Relaxed surfaces of Rb2Ba2Te3 (I213)

Miller indices refer to the conventional cell with roughly a = 10.6 Å. A slab's termination, or an adsorbate's site, needn't be the most stable one. Unless it was free, the lattice is the bulk crystal's, which may come from another functional.

A (211) slab (12 Ba, 12 Rb and 18 Te atoms), relaxed in r2SCAN+rVV10 with the first 17 atoms held:
42
Lattice="9.0879 0 0 0 14.8405 0 0 0 28.6369" pbc="T T F"
Rb 4.049 0 12.077
Rb 1.02 12.343 12.119
Ba 5.645 10.117 12.234
Rb 3 3.71 12.819
Ba 7.299 3.71 12.819
Te 5.428 6.648 13.265
Te 0.631 1.083 13.444
Te 8.457 10.048 14.336
Rb 7.078 13.628 14.261
Ba 2.616 8.433 14.376
Te 3.66 11.903 14.515
Te 0.631 5.565 14.782
Te 5.428 1.855 15.14
Ba 2.616 0 16.131
Rb 4.049 4.923 16.403
Rb 7.078 7.42 16.361
Ba 8.674 2.697 16.518
Ba 2.883 2.394 8.335
Rb 9.034 11.095 8.539
Ba 4.349 11.331 8.773
Te 2.069 14.05 8.769
Te 6.577 8.775 9.14
Rb 4.142 6.329 9.893
Te 0.704 4.252 10.041
Te 5.502 2.763 10.13
Ba 8.452 0.933 10.179
Te 6.666 12.952 10.584
Te 2.394 9.376 10.763
Ba 8.689 7.393 11.549
Rb 5.988 11.115 17.035
Ba 1.339 11.069 17.47
Te 3.616 8.358 17.699
Te 8.381 14.09 17.755
Te 2.362 2.712 18.468
Ba 5.459 1.316 18.55
Rb 0.968 6.135 18.736
Te 6.849 4.44 18.947
Te 3.744 13.175 19.081
Te 8.205 9.251 19.495
Ba 5.656 7.293 20.046
Rb 1.235 0.27 20.52
Rb 6.815 12.27 20.52

A (510) slab (20 Ba, 20 Rb and 30 Te atoms), relaxed in r2SCAN+rVV10 with the first 26 atoms held:
70
Lattice="10.4938 0 0 -5.2469 26.754 0 0 0 26.0792" pbc="T T F"
Te 2.623 23.967 11.127
Te 5.247 4.074 11.385
Rb 7.013 0.673 11.579
Ba -0.716 23.105 11.785
Rb 3.481 11.299 11.955
Te -3.716 21.095 12.113
Ba -4.531 24.51 12.066
Ba 5.963 17.679 12.161
Rb 8.728 4.136 12.272
Ba -0.716 19.084 12.442
Rb 1.766 14.762 12.648
Te 0 11.361 12.842
Te 2.623 18.222 13.1
Te -1.531 26.24 13.142
Te 7.87 7.503 13.185
Te 5.247 14.364 13.443
Rb 7.013 10.963 13.637
Ba 4.531 6.641 13.843
Rb 3.481 21.589 14.013
Ba 0.716 8.046 14.124
Ba 0.716 1.215 14.219
Te 1.531 4.631 14.171
Rb -1.766 14.426 14.33
Ba 4.531 2.62 14.5
Rb 1.766 25.052 14.706
Te 0 21.651 14.9
Te 6.603 0.131 7.661
Rb 3.73 10.365 7.991
Ba 0.236 23.735 8.082
Rb -3.224 20.311 8.562
Ba 4.34 25.598 8.572
Ba 7.591 3.138 8.783
Te 8.935 6.086 8.782
Te 5.043 17.524 8.939
Te -2.954 24.256 8.917
Te 2.427 13.39 9.139
Rb 1.509 17.047 9.05
Te 0.161 20.666 9.392
Rb 3.41 0.9 9.745
Te 6.972 10.867 9.669
Ba 5.614 14.361 9.9
Ba -0.748 12.977 9.982
Ba 6.098 7.367 10.248
Rb 3.541 20.498 10.301
Te -0.163 1.414 10.517
Rb 1.697 4.719 10.455
Ba -0.677 8.839 10.519
Te 2.733 8.066 10.76
Te -1.627 16 10.923
Te 7.94 1.644 15.109
Te 3.635 9.76 15.253
Te -2.444 17.706 15.322
Te 5.216 24.583 15.39
Ba 4.611 16.955 15.856
Rb -3.568 21.051 15.876
Rb 8.872 5.046 16.208
Ba 0.958 18.642 16.157
Ba 4.502 12.765 16.305
Ba 0.389 11.37 16.436
Rb -1.909 24.854 16.44
Te 5.458 5.161 16.587
Te 1.737 14.832 16.582
Te 7.694 12.344 17.116
Rb 6.774 8.605 17.208
Te 2.106 1.459 17.285
Te -0.133 8.168 17.307
Te 3.842 19.759 17.316
Ba 9.669 0.134 17.619
Rb 2.203 5.26 17.77
Rb -1.481 15.437 18.181

A (312) slab (16 Ba, 16 Rb and 24 Te atoms), relaxed in r2SCAN+rVV10 with the first 28 atoms held:
56
Lattice="9.0879 0 0 3.0293 22.6692 0 0 0 28.8762" pbc="T T F"
Rb 7.078 16.488 12.081
Te 5.428 9.446 12.423
Te 5.428 19.667 12.365
Rb 4.049 2.693 12.512
Rb 3 6.477 12.54
Ba 7.299 6.477 12.54
Te 3.66 14.843 12.657
Te 8.457 12.987 12.832
Rb 1.02 0.249 13.025
Ba 2.616 11.409 13.176
Ba 8.674 20.754 13.559
Te 0.631 4.015 13.65
Ba 2.616 18.033 13.688
Te 9.719 8.67 14.117
Rb 7.078 1.915 14.886
Te 5.428 5.094 15.169
Te 8.457 17.542 15.227
Rb 7.078 10.79 15.317
Rb 6.029 14.573 15.344
Ba 10.328 14.573 15.344
Te 3.66 0.27 15.461
Te 11.486 21.083 15.636
Rb 4.049 8.345 15.83
Ba 5.645 19.505 15.981
Ba 8.674 6.181 16.364
Ba 2.616 3.459 16.493
Te 3.66 12.111 16.455
Te 3.66 16.766 16.921
Ba 2.837 4.247 8.427
Rb 3.971 8.374 9.24
Te 2.023 1.218 9.424
Te 9.767 6.519 9.683
Te 2.477 11.517 9.666
Rb 2.952 20.878 9.849
Te 5.494 5.077 10.024
Ba 7.319 21.133 9.961
Rb 10.334 14.916 10.173
Ba 8.425 3.2 10.525
Te 9.559 18.615 10.691
Ba 8.9 9.806 11.019
Ba 5.47 12.606 11.03
Te 6.617 0.484 11.311
Te 8.241 13.243 17.885
Te 8.435 3.019 18.036
Rb 10.123 10.06 18.034
Rb 10.142 18.812 18.104
Te 2.368 6.568 18.248
Ba 1.671 0.067 18.336
Rb 6.014 0.121 18.303
Te 6.848 8.417 18.294
Ba 5.504 5.168 18.704
Rb 6.682 16.535 18.793
Ba 5.732 11.469 18.936
Te 6.679 20.117 19.112
Te 3.728 2.449 19.604
Rb 1.112 4.448 20.719

A (211) slab (12 Ba, 12 Rb and 18 Te atoms), relaxed in r2SCAN+rVV10 with the first 17 atoms held:
42
Lattice="9.0879 0 0 0 14.8405 0 0 0 28.7105" pbc="T T F"
Rb 4.049 0 12.192
Rb 1.02 12.343 12.234
Ba 5.645 10.117 12.349
Rb 3 3.71 12.934
Ba 7.299 3.71 12.934
Te 5.428 6.648 13.38
Te 0.631 1.083 13.559
Rb 7.078 13.628 14.376
Ba 2.616 8.433 14.491
Te 8.457 10.048 14.451
Te 3.66 11.903 14.63
Te 0.631 5.565 14.897
Te 5.428 1.855 15.255
Ba 2.616 0 16.246
Rb 4.049 4.923 16.518
Rb 7.078 7.42 16.476
Ba 8.674 2.697 16.633
Rb 7.413 5.392 8.077
Ba 3.012 2.198 8.33
Rb 8.986 11.008 8.664
Te 2.055 13.941 8.786
Ba 4.312 11.243 8.855
Te 6.541 8.601 9.166
Te 5.662 2.875 10.008
Te 0.888 4.115 9.972
Rb 3.925 6.332 10.159
Ba 8.534 0.847 10.356
Te 6.626 12.917 10.575
Te 2.334 9.373 10.817
Ba 8.642 7.532 12.079
Rb 6.018 11.253 17.514
Te 8.409 14.165 17.627
Te 3.624 8.336 17.719
Ba 1.328 11.102 17.753
Te 2.369 2.681 18.539
Ba 5.478 1.219 18.773
Te 6.821 4.457 18.975
Rb 1.008 6.097 19.025
Te 3.638 13.235 19.139
Te 8.256 9.173 19.527
Ba 5.689 7.362 20.158
Rb 1.03 0.17 20.587

A (211) slab (20 Ba, 20 Rb and 30 Te atoms), relaxed in r2SCAN+rVV10 with the first 17 atoms held:
70
Lattice="9.0879 0 0 0 14.8405 0 0 0 37.2787" pbc="T T F"
Rb 4.049 4.923 16.518
Rb 7.078 7.42 16.476
Ba 8.674 2.697 16.633
Ba 1.241 11.13 17.218
Rb 6.029 11.13 17.218
Te 8.457 14.068 17.664
Te 3.66 8.503 17.843
Te 2.399 2.628 18.735
Rb 1.02 6.208 18.66
Ba 5.645 1.013 18.775
Te 6.689 4.483 18.914
Te 3.66 12.985 19.181
Te 8.457 9.275 19.539
Ba 5.645 7.42 20.53
Rb 1.02 0 20.761
Rb 7.078 12.343 20.802
Ba 2.616 10.117 20.918
Rb 7.328 5.372 7.963
Ba 2.941 2.292 8.331
Rb 9 11.051 8.701
Te 2.055 13.993 8.849
Ba 4.329 11.291 8.928
Te 6.551 8.627 9.205
Te 0.79 4.218 10.02
Te 5.6 2.917 10.053
Rb 3.901 6.369 10.098
Ba 8.452 0.876 10.306
Te 6.643 12.888 10.711
Te 2.357 9.417 10.907
Ba 8.686 7.471 11.846
Rb 4.005 0.034 12.127
Rb 0.976 12.377 12.322
Ba 5.633 10.068 12.489
Rb 3.016 3.711 12.903
Ba 7.325 3.748 12.981
Te 5.422 6.653 13.307
Te 0.612 1.074 13.473
Te 8.481 9.988 14.387
Rb 7.052 13.623 14.449
Ba 2.618 8.439 14.573
Te 3.658 11.934 14.589
Te 0.627 5.585 14.723
Te 5.407 1.878 15.109
Ba 2.612 0.008 16.357
Ba 4.266 3.724 21.57
Rb 9.044 3.698 21.552
Te 2.387 6.656 21.858
Te 6.644 1.052 21.994
Te 5.438 10.064 22.962
Ba 8.622 8.494 23.131
Rb 4.045 13.565 23.052
Te 0.671 11.86 23.187
Te 6.672 5.569 23.382
Te 2.373 1.839 23.73
Ba 8.583 14.767 24.777
Rb 1.082 4.935 25.044
Rb 4.092 7.469 24.961
Ba 5.655 2.705 25.199
Rb 2.974 11.225 26.089
Ba 7.376 11.067 26.319
Te 5.382 14.161 26.266
Te 0.61 8.336 26.357
Te 8.44 2.661 27.075
Ba 2.447 1.214 27.231
Te 3.803 4.424 27.542
Rb 7.068 6.085 27.509
Te 0.579 13.246 27.703
Te 5.235 9.154 28.097
Ba 2.682 7.319 28.739
Rb 7.094 0.215 29.2

A (310) slab (16 Ba, 16 Rb and 24 Te atoms), relaxed in r2SCAN+rVV10 with the first 22 atoms held:
56
Lattice="10.4938 0 0 -5.2469 16.5922 0 0 0 28.4246" pbc="T T F"
Ba 4.531 7.843 11.815
Te 1.531 5.807 11.891
Ba 4.531 3.771 11.968
Rb -3.481 12.157 12.146
Ba 0.716 9.202 12.268
Te 5.247 15.556 12.375
Te 7.87 2.834 12.514
Rb -1.766 15.508 13.263
Te 3.716 10.785 13.55
Rb -1.766 6.062 13.838
Te 2.623 2.143 14.587
Te 5.247 6.014 14.725
Ba 0.716 12.368 14.833
Rb 7.013 9.413 14.955
Ba 9.778 1.206 15.133
Te 1.531 15.763 15.21
Ba 4.531 13.727 15.286
Rb 1.766 5.52 15.465
Ba 5.963 2.565 15.586
Te 0 8.919 15.694
Te -2.623 12.79 15.832
Rb 3.481 8.871 16.582
Te 2.319 15.12 8.075
Te -3.49 12.471 8.249
Rb 6.749 2.19 8.296
Te -0.193 2.633 8.28
Rb 2.093 5.438 8.258
Ba 5.674 9.132 8.269
Ba -0.814 14.721 8.79
Ba -5.019 15.943 8.765
Ba -0.656 10.697 8.891
Te 5.449 5.82 9.148
Te 2.465 9.297 9.181
Rb -1.676 5.423 9.97
Te 3.619 0.976 10.127
Rb 3.485 12.616 10.343
Te -2.571 8.844 11.024
Ba 0.68 2.379 11.524
Te 0.007 12.686 11.494
Rb 1.787 16.127 11.631
Te 8.958 4.17 17.01
Rb -1.762 16.035 17.379
Te 2.744 12.011 17.977
Te 5.15 16.085 18.006
Ba 5.666 5.69 18.202
Rb 1.869 2.848 18.413
Ba -0.69 7.05 18.37
Ba -0.69 11.207 18.427
Te 5.315 2.357 18.886
Te 6.98 8.998 18.851
Ba 6.125 12.946 18.914
Rb 1.58 15.274 18.913
Te 2.481 6.458 19.134
Rb 8.612 2.054 19.854
Te -1.487 13.737 20.278
Rb 3.777 9.43 20.539

A (301) slab (16 Ba, 16 Rb and 24 Te atoms), relaxed in r2SCAN+rVV10 with the first 23 atoms held:
56
Lattice="10.4938 0 0 5.2469 16.5922 0 0 0 28.2366" pbc="T T F"
Ba 5.963 1.206 11.538
Te 12.025 7.466 11.614
Ba 5.963 13.727 11.69
Te 5.247 4.632 11.821
Rb 8.728 5.52 11.869
Rb 12.26 11.04 11.901
Te 2.623 0.207 11.959
Ba 9.778 0.753 12.897
Te 8.963 12.444 13.273
Ba 4.531 7.543 13.65
Te 7.87 8.089 14.587
Rb 12.26 13.848 14.645
Rb 3.481 2.776 14.677
Te 10.494 3.664 14.725
Te 6.778 0.83 14.932
Ba 5.963 11.162 14.856
Ba 11.21 7.09 15.009
Te 5.247 14.587 15.139
Rb 7.013 4.403 15.22
Rb 8.728 15.475 15.187
Te 13.117 10.162 15.278
Ba 9.778 10.709 16.215
Te 3.716 5.807 16.592
Rb 7.635 10.693 7.265
Te 3.007 5.201 7.726
Rb 13.997 16.161 8.142
Te 5.379 0.563 8.229
Rb 1.945 1.127 8.326
Ba 6.232 3.864 8.34
Ba 11.002 7.488 8.297
Te 6.633 13.987 8.383
Te 7.692 7.096 8.509
Te 10.865 10.916 8.554
Rb 14.123 12.129 8.652
Ba 4.565 7.353 9.722
Ba 9.811 14.164 9.765
Te 9.029 2.507 10.108
Rb 1.846 3.87 10.973
Rb 8.693 9.505 11.238
Te 13.099 14.686 11.297
Te 5.214 10.283 11.55
Ba 9.783 0.83 16.911
Rb 7.176 7.208 17.914
Ba 11.022 4.473 18.014
Rb 13.944 12.802 17.962
Ba 6.079 0.113 18.313
Te 2.686 1.582 18.261
Te 10.356 13.35 18.305
Rb 3.453 8.882 18.409
Te 6.596 10.76 18.385
Te 10.552 7.988 18.647
Te 7.784 3.494 18.683
Rb 6.893 14.538 18.767
Ba 4.65 4.027 19.185
Te 14.173 15.815 19.672
Ba 9.333 10.764 20.109

A (411) slab (20 Ba, 20 Rb and 30 Te atoms), relaxed in r2SCAN+rVV10 with the first 27 atoms held:
70
Lattice="14.8405 0 0 -7.4202 15.7407 0 0 0 28.3179" pbc="T T F"
Rb 0 8.728 12.048
Te 1.083 12.389 12.433
Rb 3.71 9.939 12.476
Rb -1.213 15.152 12.5
Ba 10.117 7.235 12.633
Te 9.275 1.239 12.897
Te -4.793 13.846 12.948
Ba 7.42 4.214 13.085
Ba 3.71 5.802 13.646
Te 6.648 7.724 13.566
Rb 12.343 2.909 13.737
Te 5.565 12.753 13.72
Ba 8.433 10.733 13.87
Te -2.938 9.765 14.288
Rb 7.42 15.724 14.521
Rb 3.71 1.194 14.949
Te 1.083 3.644 14.906
Rb -1.213 6.407 14.974
Ba 2.697 14.23 15.107
Te 10.048 5.101 15.421
Te 1.855 8.235 15.37
Ba 0 11.21 15.558
Te -0.773 14.72 16.039
Ba -3.71 12.798 16.12
Te 5.565 4.008 16.194
Rb 4.923 9.905 16.21
Ba 8.433 1.988 16.343
Te 1.633 3.168 8.113
Ba 0.469 6.361 8.396
Te -1.045 9.392 8.41
Rb 4.797 4.661 8.748
Ba 10.92 7.731 8.808
Te -1.543 14.539 8.948
Ba 0.881 12.093 8.957
Te 4.38 11.96 9.228
Rb 7.48 1.815 9.643
Rb 11.503 2.924 9.717
Ba 2.963 0.417 9.853
Te 8.589 5.335 9.894
Rb 6.115 8.355 9.924
Te 9.182 9.979 10.518
Te 2.78 6.911 10.632
Ba 7.351 12.954 10.669
Te 14.092 0.618 10.979
Te -1.861 5.801 11.036
Rb -2.605 11.702 11.073
Ba 3.735 14.452 11.347
Ba 1.014 3.669 11.405
Te 4.541 2.762 11.772
Te 12.042 0.986 16.907
Rb 7.255 6.994 17.079
Te 8.494 10.538 17.319
Rb 6.173 13.294 17.392
Rb -3.507 8.247 17.475
Ba 2.73 5.442 17.69
Te 2.611 12.238 17.883
Te -5.513 14.948 18.045
Ba 0.336 2.378 18.097
Ba 11.214 3.979 18.401
Te -0.832 5.852 18.563
Rb 4.975 1.255 18.683
Ba 1.31 9.035 18.796
Te -1.902 11.137 18.773
Te 4.403 7.898 19.27
Rb -0.056 14.029 19.398
Te 8.543 2.204 19.746
Ba -4.922 12.127 19.759
Rb 3.479 15.292 19.908
Te 2.649 3.246 20.221
Rb 5.766 4.8 20.644

A (310) slab (32 Ba, 32 Rb and 48 Te atoms), relaxed in r2SCAN+rVV10 with the first 46 atoms held:
112
Lattice="17.402 0 0 6.328 20.0109 0 0 0 29.1737" pbc="T T F"
Te 4.417 6.858 12.592
Te 7.581 16.863 12.592
Te 7.316 3.189 12.731
Te 10.48 13.195 12.731
Ba 14.74 5.594 12.838
Ba 17.904 15.599 12.838
Rb 10.024 0.481 12.96
Rb 13.188 10.486 12.96
Ba 1.366 0.319 13.139
Ba 4.53 10.325 13.139
Te 17.731 3.793 13.215
Te 20.895 13.799 13.215
Ba 14.886 1.547 13.291
Ba 18.05 11.552 13.291
Rb 7.895 6.657 13.47
Rb 11.059 16.663 13.47
Ba 3.812 3.546 13.592
Ba 6.976 13.552 13.592
Te 11.668 7.316 13.699
Te 14.832 17.322 13.699
Te 16.149 8.651 13.838
Te 19.313 18.656 13.838
Rb 10.572 4.012 14.587
Rb 13.736 14.017 14.587
Te 4.417 0.209 14.874
Te 7.581 10.214 14.874
Rb 18.969 6.86 15.161
Rb 22.133 16.865 15.161
Te 13.909 3.856 15.911
Te 17.073 13.862 15.911
Te 16.808 0.188 16.049
Te 19.972 10.193 16.049
Ba 6.83 2.592 16.157
Ba 9.994 12.597 16.157
Rb 5.278 7.485 16.278
Rb 8.442 17.49 16.278
Te 9.821 0.792 16.533
Ba 14.022 7.323 16.457
Te 12.985 10.797 16.533
Ba 17.186 17.328 16.457
Ba 10.14 8.551 16.61
Ba 13.304 18.556 16.61
Rb 17.387 3.656 16.788
Rb 20.551 13.661 16.788
Ba 13.304 0.545 16.91
Ba 16.468 10.55 16.91
Rb 12.022 19.781 7.897
Te 3.216 6.133 8.183
Te 6.324 16.09 8.169
Rb 14.435 2.9 8.59
Rb 17.595 12.89 8.598
Te 8.909 0.08 9.335
Ba 5.021 8.626 9.424
Te 12.241 10.115 9.402
Rb 18.205 3.63 9.492
Rb 21.313 13.621 9.488
Ba 8 18.546 9.528
Te 15.149 6.113 9.566
Te 18.297 16.157 9.554
Te 11.457 16.602 9.621
Te 8.286 6.516 9.705
Ba 8.499 14.452 9.911
Ba 5.36 4.565 10.008
Rb 15.763 9.553 9.992
Rb 18.879 19.591 9.966
Ba 9.337 3.303 10.073
Ba 11.83 6.913 10.122
Ba 12.5 13.285 10.056
Ba 15.009 16.823 10.195
Te 19.551 10.439 10.444
Te 16.352 0.428 10.455
Te 3.532 1.518 10.501
Te 6.592 11.652 10.659
Rb 18.521 7.042 11.011
Rb 21.647 17.005 11.031
Te 12.332 3.174 11.468
Te 15.499 13.263 11.469
Rb 9.38 9.822 11.608
Rb 12.605 19.832 11.858
Te 3.711 4.32 16.968
Te 6.929 14.331 16.998
Te 8.17 5.586 17.466
Te 11.394 15.667 17.487
Rb 2.689 0.991 18.028
Rb 5.908 10.978 18.074
Te 16.974 7.316 18.323
Te 20.184 17.302 18.333
Rb 11.213 3.774 18.388
Rb 14.348 13.794 18.504
Te 6.064 0.959 19.249
Te 11.785 7.053 19.322
Te 9.377 10.968 19.288
Ba 5.796 4.387 19.538
Te 15.13 17.223 19.479
Ba 16.394 0.038 19.583
Ba 19.51 10.017 19.608
Ba 9.051 14.346 19.568
Ba 2.004 5.669 19.682
Rb 18.022 14.423 19.699
Ba 5.261 15.629 19.673
Rb 9.499 0.678 20.03
Rb 14.805 4.656 20.032
Te 4.948 7.587 20.217
Ba 8.56 7.854 20.167
Rb 13.091 10.164 20.164
Te 16.469 11.375 20.181
Te 8.142 17.584 20.242
Ba 11.72 17.863 20.199
Te 13.208 1.302 20.256
Te 18.014 2.803 20.364
Te 21.223 12.819 20.379
Rb 18.385 18.15 21.22

A (510) slab (40 Ba, 40 Rb and 60 Te atoms), relaxed in r2SCAN+rVV10 with the first 50 atoms held:
140
Lattice="20.9876 0 0 -5.2469 26.754 0 0 0 26.19" pbc="T T F"
Te 5.247 6.132 11.337
Te 15.741 6.132 11.337
Rb 7.013 2.731 11.531
Rb 17.507 2.731 11.531
Ba -0.716 25.163 11.738
Ba 9.778 25.163 11.738
Rb 3.481 13.357 11.908
Rb 13.975 13.357 11.908
Ba -4.531 26.568 12.019
Ba 5.963 26.568 12.019
Ba 5.963 19.737 12.113
Ba 16.457 19.737 12.113
Te -3.716 23.153 12.066
Te 6.778 23.153 12.066
Rb 8.728 6.194 12.224
Rb 19.222 6.194 12.224
Ba -0.716 21.142 12.394
Ba 9.778 21.142 12.394
Rb 1.766 16.82 12.601
Rb 12.26 16.82 12.601
Te 0 13.419 12.795
Te 10.494 13.419 12.795
Te 3.716 1.544 13.095
Te 14.21 1.544 13.095
Te 7.87 9.561 13.137
Te 18.364 9.561 13.137
Te 2.623 20.28 13.053
Te 13.117 20.28 13.053
Te 5.247 16.422 13.395
Te 15.741 16.422 13.395
Rb 7.013 13.021 13.589
Rb 17.507 13.021 13.589
Ba 4.531 8.699 13.796
Ba 15.024 8.699 13.796
Rb 3.481 23.647 13.966
Rb 13.975 23.647 13.966
Te 1.531 6.689 14.124
Te 12.025 6.689 14.124
Ba 0.716 10.104 14.077
Ba 11.21 10.104 14.077
Ba 0.716 3.273 14.171
Ba 11.21 3.273 14.171
Rb -1.766 16.484 14.282
Rb 8.728 16.484 14.282
Ba 4.531 4.678 14.452
Ba 15.024 4.678 14.452
Rb 7.013 0.356 14.659
Rb 17.507 0.356 14.659
Te 0 23.709 14.853
Te 10.494 23.709 14.853
Te 17.109 2.093 7.577
Ba 0.26 25.374 7.827
Rb 3.749 12.308 8.049
Rb 14.27 12.322 8.049
Ba 10.895 25.779 8.013
Ba 10.134 1.235 8.338
Ba 20.093 1.219 8.485
Rb 7.296 22.332 8.5
Rb -3.294 22.373 8.534
Te -2.661 26.438 8.848
Te -1.37 8.06 8.926
Te 5.024 19.582 8.898
Te 15.539 19.569 8.899
Te 7.62 26.329 8.902
Te 9.089 7.954 8.968
Rb 1.516 19.009 8.988
Rb 11.994 19.08 9.006
Te 2.437 15.4 9.092
Te 12.921 15.41 9.092
Te 0.135 22.589 9.361
Te 10.629 22.672 9.397
Rb 14.234 3.083 9.648
Te 6.985 12.913 9.633
Te 17.473 12.962 9.648
Ba 5.627 16.382 9.835
Ba 16.106 16.377 9.837
Rb 3.386 3.123 9.887
Ba -0.758 15.014 9.942
Ba 9.739 14.999 9.935
Ba 16.712 9.113 10.074
Ba 6.217 9.179 10.087
Rb 3.568 22.571 10.201
Te 2.577 26.286 10.157
Rb 14.004 22.538 10.252
Rb 12.227 6.727 10.371
Rb 1.646 6.759 10.367
Ba 9.88 10.805 10.382
Ba -0.637 10.853 10.392
Te 13.176 26.03 10.848
Te 0.049 3.213 10.918
Te 10.5 3.176 10.874
Te 2.828 10.069 10.912
Te 13.293 10.079 10.889
Te 8.851 18.043 10.885
Te -1.611 18.068 10.894
Te 18.424 3.811 15.341
Te 3.633 11.785 15.297
Te 14.101 11.786 15.302
Te -2.418 19.771 15.281
Te 8.045 19.762 15.298
Te -5.198 26.628 15.271
Te 5.253 26.665 15.315
Ba 4.633 19.039 15.809
Ba 15.103 18.986 15.797
Rb -3.6 23.081 15.822
Rb 6.98 23.115 15.819
Rb 19.253 7.302 15.939
Te 7.822 3.557 16.029
Rb 8.813 7.269 15.989
Ba 0.968 20.663 16.105
Ba 11.467 20.727 16.115
Ba 4.489 14.842 16.25
Ba 14.986 14.826 16.252
Rb -1.861 26.719 16.303
Ba 0.373 13.465 16.355
Ba 10.867 13.459 16.354
Rb 14.233 0.003 16.541
Te 12.223 16.877 16.54
Te 1.742 16.929 16.558
Te 15.878 7.168 16.793
Te 5.38 7.254 16.828
Te -2.811 14.429 17.096
Te 7.676 14.443 17.1
Rb 6.76 10.836 17.205
Rb 17.242 10.758 17.182
Te 3.843 21.888 17.223
Te 2.584 3.406 17.341
Te 12.867 3.511 17.287
Te -0.2 10.278 17.291
Te 10.268 10.254 17.292
Te 14.371 21.78 17.264
Ba 20.092 1.868 17.704
Rb 1.951 7.466 17.656
Rb 12.545 7.512 17.689
Ba 10.132 1.853 17.85
Rb -1.502 17.523 18.141
Rb 9.027 17.529 18.141
Ba 16.141 4.062 18.178
Ba 5.506 4.469 18.362
Te 17.108 0.993 18.611

A (210) slab (20 Ba, 20 Rb and 30 Te atoms), relaxed in r2SCAN+rVV10:
70
Lattice="10.4938 0 0 0 23.4649 0 0 0 27.5867" pbc="T T F"
Rb 7.887 20.313 7.687
Ba 0.4 1.563 8.411
Te 0.305 21.715 8.747
Te 1.821 4.814 8.761
Rb 3.312 11.913 8.762
Te 8.808 17.012 8.908
Te 7.658 7.515 9.023
Ba 4.569 2.835 9.238
Te 7.71 1.545 9.31
Ba 4.553 6.848 9.606
Rb 3.567 21.019 9.556
Te 0.015 11.5 9.714
Ba 0.339 8.099 9.81
Rb 7.047 10.952 10.11
Rb 1.478 15.106 10.193
Ba 6.076 17.43 10.727
Rb 8.708 4.64 10.885
Te 5.055 14.166 10.949
Te 2.689 0.77 11.132
Ba 9.945 19.167 11.123
Te 3.625 9.457 11.313
Te 6.801 21.039 11.271
Rb 8.639 14.164 11.597
Te 2.709 18.116 11.679
Ba 9.749 23.068 11.727
Te 5.258 4.534 12.048
Ba 6.029 0.855 12.293
Rb 1.728 3.963 12.526
Rb 7.035 7.893 12.758
Ba 0.631 10.821 12.964
Te 0.005 7.178 13.2
Rb 3.478 21.014 13.458
Ba 4.428 12.101 13.562
Te 7.819 17.029 13.656
Te 8.989 2.346 13.793
Te 1.403 14.079 13.793
Te 7.819 11.129 13.931
Ba 4.428 16.057 14.025
Rb 3.478 7.144 14.129
Te 0.005 20.98 14.387
Ba 0.631 17.337 14.622
Rb 7.035 20.264 14.829
Rb 1.728 0.73 15.061
Ba 6.029 3.838 15.294
Te 5.258 0.159 15.538
Ba 9.749 5.09 15.86
Te 2.709 10.042 15.908
Rb 8.639 13.994 15.99
Te 6.801 7.119 16.315
Te 3.625 18.701 16.274
Te 2.689 3.923 16.454
Ba 9.945 8.991 16.464
Te 5.055 13.992 16.637
Rb 8.708 0.053 16.702
Ba 6.076 10.728 16.86
Rb 1.478 13.052 17.394
Rb 7.047 17.205 17.476
Ba 0.339 20.059 17.776
Te 0.015 16.658 17.872
Rb 3.567 7.139 18.03
Ba 4.553 21.31 17.98
Ba 4.569 1.858 18.349
Te 7.71 3.148 18.276
Te 7.658 20.643 18.564
Te 8.808 11.146 18.678
Te 0.305 6.443 18.84
Rb 3.312 16.245 18.824
Te 1.821 23.344 18.826
Ba 0.4 3.13 19.176
Rb 7.887 7.844 19.9
